Relaxed structures from a DFT study of an O vacancy holding one H in amorphous In-Ga-Zn oxide (In:Ga:Zn = 2:1:2)

They can include metastable forms and reference structures, such as a clean host or a free molecule. Learned potentials proposed many of the starting structures, and made any amorphous part.

A periodic cell (Ga14HIn28O90Zn28, charge +1), relaxed in r2SCAN:
161
Lattice="12.618 0 0 0 12.618 0 0 0 12.618" pbc="T T T"
Zn 5.766 4.314 0.087
O 8.562 6.788 0.075
In 1.542 9.325 0.191
Ga 6.812 7.254 0.372
O 4.304 3.149 0.64
O 7.571 3.699 0.747
In 10.609 7.959 0.71
O 9.487 9.873 0.734
In 9.391 4.924 0.768
O 11.313 5.911 0.763
O 2.945 7.908 0.88
O 5.586 6.007 1.093
O 12.346 12.483 1.058
Zn 5.306 1.627 1.187
O 12.299 9.29 1.283
O 1.34 5.134 1.438
O 6.473 8.761 1.382
O 7.117 11.582 1.403
Ga 8.273 0.474 1.482
O 1.817 1.871 1.504
Zn 2.75 3.658 1.698
Ga 7.877 9.92 1.672
In 10.933 11.137 1.719
In 4.255 9.364 1.807
Zn 12.428 1.584 2.091
O 2.202 10.492 2.051
O 6.986 1.549 2.254
Zn 12.244 4.84 2.321
Zn 2.441 6.559 2.336
O 11.367 3.108 2.417
O 9.695 0.05 2.53
O 4.411 0.495 2.49
In 2.259 0.003 2.6
Ga 7.564 3.324 2.693
O 10.246 7.676 2.745
O 8.797 4.915 2.76
Zn 5.939 11.931 2.961
O 3.423 4.878 3.104
Zn 5.339 5.575 3.158
In 0.748 9.423 3.229
O 4.086 7.714 3.264
O 8.537 9.825 3.385
O 1.203 7.407 3.645
O 5.045 10.24 3.575
O 0.521 0.554 3.678
Ga 9.689 6.204 3.675
O 11.571 10.53 3.689
O 6.179 3.872 3.788
Zn 10.538 3.307 4.129
O 11.298 5.369 4.065
Zn 8.873 0.627 4.236
Zn 4.482 1.444 4.208
O 8.642 2.586 4.181
O 6.393 6.766 4.316
Ga 5.479 8.404 4.39
In 10.243 8.983 4.371
O 7.244 12.079 4.516
O 3.104 12.551 4.637
Ga 2.875 4.357 4.79
Zn 2.915 7.476 4.973
O 1.548 10.127 5.023
Ga 7.847 10.399 4.984
In 11.973 12.187 5.068
O 3.223 2.613 5.233
O 1.087 4.464 5.171
O 9.217 7.111 5.238
In 0.092 6.419 5.253
In 3.579 10.639 5.254
In 7.112 3.207 5.636
O 6.789 9.092 5.592
O 10.086 0.271 5.675
O 5.667 1.612 5.727
Zn 2.018 1.028 5.755
O 3.657 5.721 5.765
Ga 7.496 6.724 5.802
O 11.616 8.284 5.844
O 4.199 8.694 5.809
O 9.384 10.063 6.024
O 10.869 3.282 6.064
Zn 6.272 12.465 6.185
O 8.129 4.968 6.38
O 1.585 7.403 6.444
O 0.257 1.132 6.509
In 0.283 3.411 6.801
In 0.681 9.291 6.783
O 4.926 11.191 6.778
O 12.103 11.114 6.942
Zn 9.999 1.815 6.994
In 10.103 5.083 7.041
Zn 5.095 5.679 7.034
In 4.296 2.525 7.211
O 12.173 5.498 7.179
Zn 5.554 9.191 7.166
O 6.431 7.062 7.262
Zn 9.527 11.627 7.272
O 8.103 2.201 7.362
O 5.876 3.937 7.395
Zn 2.507 5.972 7.469
H 1.992 11.403 7.457
O 2.95 0.886 7.649
In 10.277 8.746 7.588
O 7.541 11.992 7.564
O 2.227 10.507 7.749
O 2.806 3.916 7.923
Ga 12.384 0.012 8.063
Zn 4.393 12.239 8.29
O 10.537 0.39 8.377
O 10.166 6.822 8.359
Ga 7.383 1.017 8.629
O 12.28 8.513 8.637
O 5.488 1.23 8.698
In 7.688 4.043 8.69
Ga 12.235 6.557 8.743
O 0.167 2.814 8.763
O 9.84 3.961 8.792
O 4.223 6.281 8.802
O 9.357 10.048 8.871
O 6.018 9.188 9.03
O 1.454 6.313 9.078
Zn 7.499 10.591 9.073
In 1.721 1.506 9.291
In 6.085 7.056 9.418
O 7.714 5.858 9.756
In 2.215 10.676 9.829
In 3.425 4.588 9.873
O 8.174 12.579 9.94
O 4.122 11.464 10.038
O 7.373 2.491 10.073
Ga 9.965 0.196 10.226
In 11.421 3.42 10.289
O 11.703 5.669 10.328
In 9.63 6.226 10.445
Ga 2.187 7.329 10.389
O 3.12 8.864 10.364
O 3.139 2.542 10.47
Zn 12.026 8.977 10.549
In 5.283 2.227 10.612
O 5.346 4.314 10.778
O 11.186 1.393 10.92
In 5.172 9.683 10.96
Zn 9.275 9.937 11.12
O 10.678 11.339 11.085
O 10.353 8.221 11.194
O 0.685 10.416 11.187
O 7.252 10.366 11.162
O 1.904 0.353 11.332
O 2.754 5.855 11.429
O 9.71 4.13 11.508
O 5.654 7.604 11.496
O 0.533 3.532 11.613
O 0.725 7.697 11.559
In 12.454 12.417 11.633
Zn 8.408 2.663 11.738
Zn 7.145 12.24 11.703
Zn 3.758 12.277 11.867
O 5.439 0.673 12.008
In 0.478 5.554 12.116
Zn 1.921 2.282 12.168
O 8.568 0.857 12.37
Zn 4.122 6.664 12.514
O 4.053 10.457 12.607

A periodic cell (Ga14HIn28O90Zn28, charge +1), relaxed in HSE06:
161
Lattice="12.618 0 0 0 12.618 0 0 0 12.618" pbc="T T T"
Zn 5.763 4.312 0.115
O 8.548 6.806 0.139
In 1.493 9.291 0.199
Ga 6.8 7.265 0.396
O 4.314 3.15 0.682
In 10.585 7.948 0.703
O 9.494 9.879 0.729
O 7.58 3.708 0.76
In 9.372 4.949 0.76
O 11.305 5.909 0.755
O 2.927 7.924 0.875
O 12.282 12.478 1.004
O 5.567 6.019 1.089
Zn 5.306 1.612 1.198
O 12.286 9.273 1.289
O 1.341 5.14 1.43
O 6.467 8.775 1.393
O 7.121 11.579 1.408
Ga 8.273 0.465 1.481
O 1.825 1.852 1.509
Zn 2.748 3.658 1.716
Ga 7.88 9.921 1.665
In 10.933 11.126 1.73
In 4.229 9.378 1.803
O 2.185 10.503 2.033
Zn 12.427 1.556 2.071
O 7.001 1.551 2.252
Zn 12.236 4.832 2.309
Zn 2.428 6.564 2.348
O 11.403 3.092 2.445
O 9.687 0.029 2.524
O 4.413 0.501 2.525
In 2.275 0.004 2.622
Ga 7.576 3.318 2.699
O 10.25 7.675 2.734
O 8.853 4.879 2.767
Zn 5.937 11.916 2.958
O 3.406 4.878 3.135
Zn 5.33 5.562 3.163
In 0.757 9.426 3.227
O 4.052 7.743 3.262
O 8.553 9.827 3.37
O 0.499 0.483 3.627
O 5.013 10.246 3.569
Ga 9.701 6.208 3.669
O 1.185 7.414 3.651
O 11.58 10.511 3.684
O 6.205 3.881 3.795
Zn 10.512 3.329 4.115
O 11.308 5.381 4.069
Zn 8.86 0.61 4.219
Zn 4.48 1.456 4.239
O 8.634 2.57 4.194
O 6.362 6.779 4.311
Ga 5.451 8.412 4.382
In 10.246 8.977 4.357
O 7.236 12.061 4.521
O 3.087 12.558 4.656
Ga 2.877 4.369 4.827
Zn 2.9 7.493 4.988
O 1.578 10.086 5.018
Ga 7.853 10.383 4.964
In 11.977 12.184 5.05
O 1.095 4.471 5.223
O 9.194 7.139 5.198
O 3.243 2.632 5.268
In 0.087 6.418 5.258
In 3.58 10.649 5.257
O 10.091 0.244 5.645
In 7.127 3.221 5.644
O 6.771 9.103 5.567
O 5.685 1.628 5.746
Zn 2.057 1.044 5.821
O 3.663 5.734 5.788
Ga 7.486 6.734 5.776
O 11.607 8.287 5.839
O 4.193 8.709 5.811
O 9.383 10.049 6.004
O 10.831 3.292 6.073
Zn 6.274 12.465 6.187
O 8.141 4.987 6.322
O 1.565 7.394 6.447
O 0.256 1.166 6.476
In 0.221 3.408 6.788
In 0.676 9.28 6.769
O 4.911 11.205 6.78
Zn 9.976 1.778 6.934
O 12.161 11.139 6.905
In 10.072 5.08 7.057
Zn 5.105 5.686 7.062
In 4.329 2.541 7.233
O 12.136 5.499 7.17
Zn 5.558 9.197 7.157
O 6.45 7.072 7.256
Zn 9.518 11.608 7.26
O 8.116 2.225 7.384
O 5.913 3.948 7.407
Zn 2.516 5.964 7.479
H 1.899 11.366 7.511
In 10.271 8.734 7.567
O 7.542 12.01 7.568
O 2.966 0.925 7.673
O 2.192 10.486 7.779
Ga 12.4 0.04 8.03
O 2.893 3.936 7.964
O 10.55 0.384 8.333
O 10.148 6.831 8.336
Zn 4.377 12.25 8.296
Ga 7.391 1.028 8.634
O 12.261 8.507 8.62
O 5.497 1.233 8.709
In 7.665 4.042 8.731
Ga 12.243 6.557 8.723
O 0.181 2.848 8.756
O 4.26 6.291 8.83
O 9.361 10.049 8.826
O 9.805 4.056 8.851
O 6.021 9.199 9.03
O 1.456 6.337 9.062
Zn 7.513 10.598 9.072
In 1.72 1.525 9.297
In 6.106 7.089 9.413
O 7.703 5.869 9.768
In 2.241 10.618 9.844
In 3.474 4.589 9.894
O 8.2 12.594 9.931
O 4.114 11.446 10.036
O 7.369 2.486 10.088
Ga 9.995 0.176 10.169
In 11.435 3.414 10.297
O 11.718 5.664 10.306
In 9.65 6.171 10.381
Ga 2.188 7.312 10.392
O 3.143 8.833 10.388
O 3.136 2.542 10.483
Zn 12.01 8.963 10.534
In 5.276 2.209 10.618
O 5.36 4.276 10.8
O 11.198 1.378 10.875
In 5.196 9.686 10.972
O 10.707 11.315 11.013
Zn 9.285 9.93 11.123
O 7.265 10.382 11.148
O 10.338 8.193 11.19
O 0.705 10.392 11.184
O 1.889 0.354 11.327
O 2.763 5.848 11.422
O 9.727 4.128 11.526
O 5.674 7.62 11.498
O 0.515 3.535 11.627
O 0.72 7.676 11.55
In 12.455 12.396 11.602
Zn 8.416 2.663 11.749
Zn 7.161 12.256 11.692
Zn 3.753 12.264 11.857
O 5.433 0.672 12.007
In 0.467 5.549 12.12
Zn 1.9 2.268 12.171
O 8.569 0.858 12.38
Zn 4.119 6.702 12.499
O 4.108 10.466 12.612

A periodic cell (Ga14HIn28O90Zn28, charge +1), relaxed in r2SCAN:
161
Lattice="12.618 0 0 0 12.618 0 0 0 12.618" pbc="T T T"
O 8.563 6.727 0.015
Zn 5.727 4.277 0.1
In 1.573 9.352 0.137
Ga 6.815 7.2 0.324
O 4.237 3.136 0.648
O 7.548 3.694 0.742
In 10.616 7.971 0.687
O 9.458 9.871 0.713
In 9.406 4.888 0.771
O 11.302 5.913 0.756
O 2.914 7.88 0.867
O 12.318 12.505 1.014
O 5.566 5.984 1.073
Zn 5.257 1.627 1.198
O 12.296 9.322 1.206
O 6.484 8.711 1.307
O 1.319 5.127 1.435
O 7.094 11.565 1.381
Ga 8.224 0.469 1.492
O 1.787 1.91 1.587
Ga 7.844 9.895 1.658
In 10.892 11.165 1.66
Zn 2.73 3.66 1.788
In 4.25 9.295 1.83
O 2.192 10.491 2.008
Zn 12.412 1.587 2.097
O 6.926 1.544 2.242
Zn 12.235 4.848 2.335
Zn 2.393 6.567 2.331
O 11.331 3.121 2.369
O 9.661 0.053 2.515
O 4.379 0.451 2.474
In 2.249 12.591 2.634
Ga 7.513 3.315 2.672
O 10.216 7.686 2.711
O 8.808 4.885 2.765
Zn 5.913 11.881 2.964
O 3.398 4.904 3.143
Zn 5.311 5.616 3.149
In 0.706 9.459 3.171
O 4.029 7.673 3.282
O 8.476 9.793 3.38
O 5.146 10.164 3.494
O 1.149 7.453 3.611
O 11.502 10.537 3.621
O 0.508 0.548 3.681
Ga 9.665 6.221 3.656
O 6.16 3.91 3.777
Zn 10.428 3.33 4.038
O 11.279 5.397 4.042
O 8.586 2.547 4.141
Zn 8.877 0.589 4.241
Zn 4.472 1.389 4.206
O 6.331 6.827 4.299
In 10.208 8.999 4.342
Ga 5.428 8.485 4.391
O 7.229 12.065 4.515
O 3.118 12.507 4.666
Ga 2.844 4.361 4.817
Zn 2.89 7.498 4.941
O 1.306 10.3 4.989
Ga 7.811 10.382 4.985
O 1.042 4.489 5.102
In 12.021 12.107 5.071
O 3.234 2.618 5.22
In 0.052 6.479 5.225
O 9.185 7.131 5.213
O 10.128 0.27 5.647
In 7.12 3.217 5.609
O 6.782 9.065 5.634
Zn 2.012 1.036 5.726
O 5.702 1.591 5.682
In 3.278 10.701 5.693
Ga 7.445 6.789 5.766
O 11.564 8.317 5.839
O 4.133 8.765 5.793
O 3.569 5.711 5.857
O 10.717 3.317 5.987
O 9.359 10.067 6.011
Zn 6.271 12.436 6.194
O 8.067 5.008 6.318
O 1.544 7.484 6.383
O 0.267 1.181 6.512
In 0.097 3.448 6.627
In 0.596 9.357 6.806
O 4.952 11.194 6.87
Zn 9.972 1.798 6.961
In 10.012 5.128 7.023
Zn 5.098 5.624 7.005
O 11.987 11.156 7.017
O 12.086 5.551 7.113
In 4.371 2.454 7.166
O 6.369 7.05 7.245
Zn 5.519 9.196 7.161
Zn 9.6 11.63 7.25
O 8.086 2.203 7.358
O 5.878 3.909 7.389
Zn 2.547 6.245 7.505
O 7.586 11.991 7.55
O 2.991 0.869 7.566
In 10.227 8.74 7.574
O 2.226 10.394 7.603
Ga 12.425 0.058 8.084
O 2.833 3.669 8.07
O 10.55 0.441 8.377
O 10.097 6.832 8.367
Zn 4.325 12.231 8.361
Ga 7.402 0.993 8.626
O 0.013 2.984 8.627
O 12.233 8.495 8.637
O 5.5 1.184 8.702
In 7.66 4.013 8.708
Ga 12.179 6.545 8.723
O 9.791 4.001 8.781
O 4.189 6.218 8.781
In 1.756 1.934 8.931
O 9.342 10.036 8.882
O 1.413 6.288 9.05
O 6.002 9.171 9.019
Zn 7.489 10.59 9.038
In 6.056 7.04 9.381
In 2.243 10.477 9.595
O 7.666 5.833 9.756
In 3.432 4.539 9.906
O 8.198 12.569 9.944
O 7.355 2.458 10.082
O 4.022 11.451 10.104
Ga 9.988 0.19 10.205
In 11.378 3.428 10.271
O 11.664 5.674 10.321
Ga 2.145 7.275 10.396
O 3.156 8.758 10.35
O 3.077 2.402 10.541
In 9.584 6.226 10.455
Zn 12.011 9.015 10.535
In 5.26 2.151 10.605
O 5.318 4.233 10.785
H 2.298 0.486 10.889
O 11.213 1.387 10.91
In 5.181 9.624 10.948
Zn 9.261 9.924 11.085
O 0.768 10.446 11.083
O 7.235 10.354 11.127
O 10.697 11.314 11.056
O 10.348 8.224 11.184
O 2.729 5.81 11.428
O 0.548 3.544 11.544
O 9.695 4.096 11.507
O 5.641 7.541 11.458
O 0.707 7.703 11.544
In 12.466 12.396 11.589
Zn 8.385 2.639 11.745
Zn 7.193 12.212 11.706
O 2.037 0.284 11.801
O 5.484 0.648 12.036
Zn 3.93 12.118 12.032
In 0.442 5.548 12.117
Zn 1.928 2.377 12.265
O 8.583 0.846 12.387
Zn 4.099 6.657 12.505
O 4.07 10.309 12.616

A periodic cell (Ga14HIn28O90Zn28, charge +1), relaxed in HSE06:
161
Lattice="12.618 0 0 0 12.618 0 0 0 12.618" pbc="T T T"
Zn 5.729 4.274 0.125
In 1.533 9.327 0.147
Ga 6.812 7.2 0.309
O 4.258 3.134 0.69
In 10.623 7.972 0.684
O 9.476 9.879 0.714
O 7.559 3.697 0.756
In 9.388 4.907 0.758
O 11.291 5.913 0.751
O 2.903 7.893 0.855
O 12.263 12.494 0.978
O 5.556 5.998 1.057
Zn 5.26 1.606 1.212
O 12.297 9.306 1.224
O 6.507 8.708 1.287
O 1.32 5.132 1.428
O 7.107 11.561 1.38
Ga 8.23 0.461 1.492
O 1.799 1.889 1.591
Ga 7.853 9.892 1.649
In 10.889 11.158 1.688
Zn 2.735 3.657 1.799
In 4.242 9.294 1.812
O 2.184 10.498 1.995
Zn 12.423 1.56 2.09
O 6.944 1.544 2.243
Zn 12.232 4.838 2.331
Zn 2.381 6.572 2.338
O 11.372 3.102 2.408
O 9.656 0.041 2.52
O 4.384 0.454 2.514
Ga 7.526 3.31 2.68
O 10.205 7.689 2.695
In 2.27 12.581 2.663
O 8.854 4.864 2.762
Zn 5.921 11.868 2.956
Zn 5.302 5.607 3.15
O 3.382 4.902 3.169
In 0.72 9.462 3.177
O 4.003 7.691 3.273
O 8.496 9.805 3.365
O 5.164 10.145 3.448
Ga 9.679 6.224 3.647
O 1.139 7.459 3.621
O 11.514 10.52 3.627
O 0.5 0.485 3.651
O 6.185 3.919 3.782
Zn 10.418 3.343 4.04
O 11.293 5.417 4.043
Zn 8.859 0.582 4.234
Zn 4.469 1.396 4.241
O 8.583 2.543 4.155
O 6.3 6.835 4.296
In 10.209 8.992 4.331
Ga 5.408 8.494 4.377
O 7.221 12.05 4.524
O 3.107 12.506 4.694
Ga 2.841 4.374 4.848
Zn 2.877 7.518 4.946
O 1.33 10.263 4.991
Ga 7.816 10.368 4.965
In 12.008 12.114 5.06
O 1.046 4.499 5.154
In 0.049 6.481 5.238
O 9.163 7.156 5.172
O 3.249 2.638 5.251
O 10.123 0.258 5.631
In 7.13 3.227 5.616
O 6.768 9.073 5.611
O 5.713 1.603 5.705
Ga 7.439 6.79 5.738
In 3.254 10.71 5.736
Zn 2.035 1.057 5.768
O 11.552 8.316 5.838
O 4.125 8.79 5.782
O 3.57 5.726 5.874
O 10.704 3.325 6
O 9.355 10.053 5.995
Zn 6.27 12.434 6.199
O 8.085 5.02 6.265
O 1.528 7.493 6.387
O 0.267 1.209 6.495
In 0.068 3.457 6.638
In 0.579 9.358 6.8
Zn 9.957 1.782 6.932
O 4.937 11.205 6.881
Zn 5.108 5.626 7.012
O 12.019 11.178 6.983
In 9.99 5.115 7.05
O 12.052 5.559 7.113
Zn 5.524 9.205 7.146
In 4.395 2.463 7.187
O 6.386 7.052 7.231
Zn 9.594 11.613 7.241
O 8.088 2.215 7.376
O 5.904 3.916 7.396
Zn 2.56 6.284 7.517
O 3 0.896 7.588
In 10.212 8.72 7.554
O 2.197 10.386 7.624
O 7.58 12.005 7.56
Ga 12.443 0.073 8.059
O 2.885 3.667 8.11
O 10.565 0.435 8.342
O 10.073 6.833 8.362
Zn 4.322 12.246 8.374
Ga 7.404 0.999 8.635
O 0.034 3.012 8.635
O 12.208 8.492 8.625
O 5.503 1.192 8.721
In 7.649 4 8.745
Ga 12.174 6.547 8.718
O 9.771 4.021 8.81
O 4.213 6.221 8.786
O 9.343 10.031 8.841
In 1.769 1.962 8.943
O 1.406 6.314 9.042
O 6 9.169 9.013
Zn 7.498 10.59 9.033
In 6.073 7.055 9.361
In 2.249 10.452 9.608
O 7.662 5.837 9.747
In 3.468 4.55 9.918
O 8.222 12.587 9.941
O 7.343 2.454 10.1
O 4.015 11.431 10.097
Ga 10.016 0.173 10.154
In 11.382 3.422 10.278
O 11.655 5.674 10.311
In 9.583 6.213 10.44
Ga 2.127 7.271 10.406
O 3.152 8.744 10.357
Zn 11.989 9.026 10.516
In 5.248 2.143 10.62
O 3.069 2.405 10.562
O 5.32 4.207 10.806
H 2.27 0.487 10.879
O 11.225 1.369 10.877
In 5.193 9.62 10.942
O 10.724 11.289 10.985
Zn 9.263 9.925 11.086
O 0.779 10.426 11.091
O 7.24 10.366 11.104
O 10.338 8.218 11.192
O 2.732 5.809 11.415
O 5.653 7.547 11.438
O 9.707 4.089 11.519
O 0.691 7.686 11.55
O 0.518 3.548 11.566
In 12.456 12.375 11.575
Zn 7.202 12.224 11.699
O 2.016 0.271 11.785
Zn 8.394 2.633 11.756
O 5.471 0.644 12.035
Zn 3.916 12.105 12.012
In 0.423 5.544 12.123
Zn 1.899 2.362 12.267
O 8.583 0.843 12.397
Zn 4.098 6.683 12.483
O 8.552 6.716 12.614
O 4.128 10.311 12.613

A periodic cell (Ga14HIn28O90Zn28, charge +1), relaxed in r2SCAN:
161
Lattice="12.618 0 0 0 12.618 0 0 0 12.618" pbc="T T T"
In 1.612 9.26 0.048
O 8.619 6.71 0.065
O 4.262 10.648 0.149
Zn 5.807 4.371 0.162
Ga 6.876 7.223 0.399
O 11.375 5.893 0.716
In 10.681 7.956 0.698
O 9.519 9.864 0.745
O 4.434 3.2 0.815
O 7.626 3.706 0.771
In 9.491 4.856 0.796
O 12.314 12.513 0.898
O 2.926 7.911 1.009
O 5.585 6.058 1.134
Zn 5.278 1.558 1.21
O 12.36 9.293 1.179
O 6.52 8.753 1.34
O 1.365 5.076 1.359
O 7.162 11.595 1.405
Ga 8.307 0.484 1.49
O 1.829 1.88 1.51
In 10.962 11.169 1.638
Zn 2.807 3.668 1.719
Ga 7.893 9.913 1.672
In 4.212 9.42 1.882
Zn 12.39 1.56 2.019
O 2.204 10.504 2.021
O 6.99 1.54 2.229
O 11.353 3.133 2.317
Zn 12.291 4.859 2.305
Zn 2.405 6.542 2.36
O 9.738 0.077 2.525
O 4.4 0.494 2.581
In 2.284 12.586 2.649
Ga 7.53 3.309 2.69
O 10.227 7.673 2.717
O 8.884 4.845 2.802
Zn 5.954 11.908 2.976
O 3.395 4.913 3.173
Zn 5.314 5.668 3.165
In 0.744 9.431 3.153
O 4.046 7.73 3.368
O 8.484 9.794 3.409
O 0.435 0.415 3.485
O 1.165 7.428 3.638
O 5.146 10.222 3.565
O 11.511 10.486 3.587
Ga 9.708 6.21 3.674
O 6.18 3.945 3.779
Zn 10.431 3.338 3.993
O 11.339 5.404 4.034
O 8.582 2.552 4.191
Zn 8.918 0.599 4.252
Zn 4.423 1.413 4.29
In 10.216 8.989 4.348
O 6.328 6.841 4.377
Ga 5.43 8.522 4.452
O 7.263 12.101 4.542
O 3.055 12.535 4.735
Ga 2.864 4.378 4.85
Zn 2.898 7.518 5.006
O 1.257 10.295 5.006
Ga 7.824 10.407 5.005
In 12.05 12.061 4.989
O 1.066 4.505 5.139
In 0.072 6.487 5.265
O 9.208 7.088 5.251
O 3.224 2.651 5.353
In 7.04 3.246 5.617
O 10.164 0.286 5.681
O 6.777 9.124 5.686
In 3.252 10.703 5.716
O 5.639 1.618 5.765
Ga 7.461 6.759 5.816
O 3.542 5.726 5.934
O 11.57 8.335 5.864
O 4.135 8.791 5.881
Zn 2.108 1.002 5.967
O 10.75 3.308 5.954
O 9.386 10.075 6.016
O 0.234 1.248 6.185
Zn 6.256 12.459 6.198
O 8.065 4.98 6.394
O 1.526 7.514 6.442
In 0.144 3.386 6.616
Zn 9.783 1.898 6.904
In 0.586 9.424 6.885
O 4.915 11.259 6.892
In 10.047 5.091 7.007
Zn 5.073 5.736 7.077
O 12.037 11.367 7.081
O 12.141 5.436 7.166
Zn 5.537 9.278 7.227
O 7.946 2.217 7.349
In 4.335 2.514 7.293
O 6.419 7.089 7.303
Zn 9.547 11.61 7.287
O 5.825 3.991 7.441
Zn 2.459 6.187 7.555
In 10.17 8.674 7.573
O 2.157 10.635 7.603
O 7.548 12.002 7.569
Ga 12.054 0.513 7.731
O 2.875 0.947 7.809
O 2.811 3.713 8.248
O 10.322 0.516 8.398
O 10.115 6.752 8.359
Zn 4.268 12.263 8.399
O 0.004 2.24 8.547
O 12.145 8.463 8.599
Ga 7.346 0.984 8.651
O 9.862 3.781 8.662
In 7.678 4.038 8.693
Ga 12.188 6.511 8.743
O 5.45 1.234 8.782
O 4.184 6.378 8.86
H 2.03 8.423 8.932
O 9.298 10 8.863
O 1.379 6.098 9.129
O 5.965 9.219 9.106
Zn 7.468 10.603 9.106
In 1.921 2.03 9.384
In 6.127 7.1 9.443
In 2.405 10.173 9.575
O 7.75 5.859 9.719
In 3.578 4.671 10.005
O 8.088 12.527 9.986
O 7.429 2.471 10.072
O 4.076 11.323 10.061
In 11.329 3.347 10.218
Ga 9.87 0.197 10.318
O 11.628 5.59 10.298
Ga 2.192 7.356 10.28
In 9.605 6.26 10.529
Zn 12.035 9.007 10.497
In 5.377 2.26 10.703
O 3.295 2.677 10.803
O 5.506 4.367 10.827
O 11.194 1.347 10.886
O 3.218 8.778 11.032
O 0.803 10.41 10.989
O 10.692 11.305 11.013
O 1.828 0.521 11.11
Zn 9.28 9.908 11.117
O 10.371 8.222 11.192
In 5.253 9.686 11.158
O 7.307 10.331 11.232
O 0.626 3.494 11.269
O 9.712 4.085 11.496
O 2.763 5.921 11.451
O 5.756 7.568 11.511
O 0.688 7.657 11.459
In 12.514 12.339 11.497
Zn 3.669 12.262 11.748
Zn 8.4 2.652 11.775
Zn 7.1 12.197 11.793
O 5.408 0.65 12.02
In 0.524 5.514 12.001
Zn 1.858 2.262 12.233
O 8.611 0.83 12.355
Zn 4.119 6.825 12.509

A periodic cell (Ga14HIn28O90Zn28, charge +1), relaxed in HSE06:
161
Lattice="12.618 0 0 0 12.618 0 0 0 12.618" pbc="T T T"
O 8.598 6.703 0.033
In 1.593 9.236 0.048
O 4.274 10.621 0.133
Zn 5.795 4.366 0.181
Ga 6.864 7.222 0.373
O 11.355 5.894 0.721
In 10.706 7.961 0.699
O 9.539 9.879 0.744
O 4.433 3.194 0.842
O 7.62 3.714 0.792
In 9.454 4.889 0.787
O 12.267 12.508 0.878
O 2.914 7.917 1.004
O 5.571 6.072 1.114
Zn 5.281 1.554 1.223
O 12.373 9.283 1.195
O 6.546 8.752 1.303
O 1.359 5.085 1.365
O 7.171 11.589 1.403
Ga 8.301 0.478 1.497
O 1.838 1.856 1.509
Zn 2.8 3.663 1.735
Ga 7.901 9.911 1.662
In 10.962 11.17 1.67
In 4.197 9.416 1.869
Zn 12.419 1.54 2.03
O 2.211 10.509 2.028
O 6.999 1.54 2.245
Zn 12.28 4.846 2.308
O 11.401 3.109 2.376
Zn 2.396 6.546 2.372
O 9.727 0.062 2.528
O 4.406 0.491 2.603
Ga 7.54 3.306 2.704
O 10.222 7.673 2.701
In 2.309 12.573 2.673
O 8.923 4.83 2.802
Zn 5.96 11.895 2.968
O 3.382 4.908 3.197
Zn 5.306 5.662 3.161
In 0.763 9.435 3.16
O 4.026 7.74 3.357
O 8.505 9.799 3.39
O 0.449 0.356 3.471
O 5.18 10.193 3.51
O 11.525 10.47 3.593
Ga 9.721 6.213 3.67
O 1.159 7.439 3.655
O 6.205 3.956 3.794
Zn 10.428 3.347 4.008
O 11.349 5.424 4.048
Zn 8.899 0.586 4.24
O 8.582 2.547 4.212
Zn 4.431 1.418 4.311
In 10.22 8.979 4.336
O 6.305 6.846 4.371
Ga 5.414 8.525 4.436
O 7.255 12.08 4.548
O 3.058 12.535 4.754
Ga 2.863 4.394 4.882
Zn 2.889 7.535 5.007
O 1.272 10.276 5.013
Ga 7.827 10.386 4.979
In 12.049 12.056 4.98
O 1.071 4.517 5.191
O 9.186 7.118 5.21
In 0.07 6.491 5.282
O 3.245 2.669 5.37
In 7.053 3.259 5.629
O 10.165 0.263 5.652
O 6.768 9.122 5.664
O 5.657 1.627 5.779
Ga 7.455 6.768 5.793
In 3.227 10.718 5.761
O 3.542 5.744 5.949
O 11.563 8.338 5.865
O 4.125 8.82 5.86
Zn 2.112 1.042 5.959
O 10.735 3.317 5.983
O 9.384 10.062 5.99
O 0.232 1.284 6.153
Zn 6.259 12.454 6.202
O 8.081 4.997 6.361
O 1.511 7.53 6.445
In 0.116 3.402 6.629
Zn 9.764 1.859 6.842
In 0.576 9.427 6.882
O 4.909 11.261 6.895
O 12.087 11.393 7.048
In 10.026 5.078 7.052
Zn 5.084 5.719 7.081
O 12.109 5.444 7.173
Zn 5.541 9.283 7.208
In 4.36 2.507 7.302
O 6.423 7.087 7.288
Zn 9.534 11.594 7.272
O 7.961 2.233 7.371
O 5.852 3.983 7.444
Zn 2.486 6.266 7.575
In 10.169 8.667 7.553
O 2.147 10.605 7.63
O 7.544 12.021 7.582
Ga 12.084 0.531 7.696
O 2.886 0.941 7.798
O 10.353 0.515 8.345
O 2.864 3.682 8.278
O 10.095 6.768 8.357
Zn 4.272 12.258 8.409
O 0.04 2.235 8.534
O 12.136 8.463 8.595
Ga 7.348 0.997 8.662
O 9.845 3.823 8.723
In 7.671 4.03 8.729
Ga 12.181 6.513 8.747
O 5.45 1.234 8.797
O 9.316 10.025 8.801
O 4.2 6.363 8.857
H 2.005 8.412 8.938
O 1.371 6.097 9.121
O 5.974 9.216 9.095
Zn 7.489 10.6 9.105
In 1.948 2.009 9.369
In 6.13 7.109 9.419
In 2.398 10.147 9.592
O 7.741 5.865 9.713
In 3.578 4.669 10.012
O 8.132 12.556 9.978
O 7.401 2.474 10.091
O 4.063 11.298 10.057
Ga 9.924 0.171 10.223
In 11.317 3.352 10.254
O 11.61 5.605 10.301
Ga 2.157 7.343 10.299
In 9.598 6.267 10.518
Zn 12.012 9.03 10.485
In 5.351 2.258 10.709
O 11.204 1.331 10.844
O 3.271 2.674 10.814
O 5.483 4.346 10.842
O 10.73 11.283 10.937
O 3.211 8.754 11.031
O 0.816 10.401 11.01
O 1.807 0.517 11.091
In 5.259 9.68 11.144
O 10.359 8.228 11.206
Zn 9.284 9.931 11.172
O 7.307 10.355 11.202
O 0.573 3.51 11.318
O 2.75 5.912 11.443
O 9.71 4.082 11.522
O 0.664 7.645 11.472
O 5.755 7.576 11.483
In 12.511 12.331 11.497
Zn 3.683 12.242 11.743
Zn 8.397 2.649 11.788
Zn 7.122 12.224 11.778
O 5.401 0.655 12.017
In 0.502 5.513 12.024
Zn 1.827 2.25 12.225
O 8.595 0.84 12.379
Zn 4.107 6.848 12.481
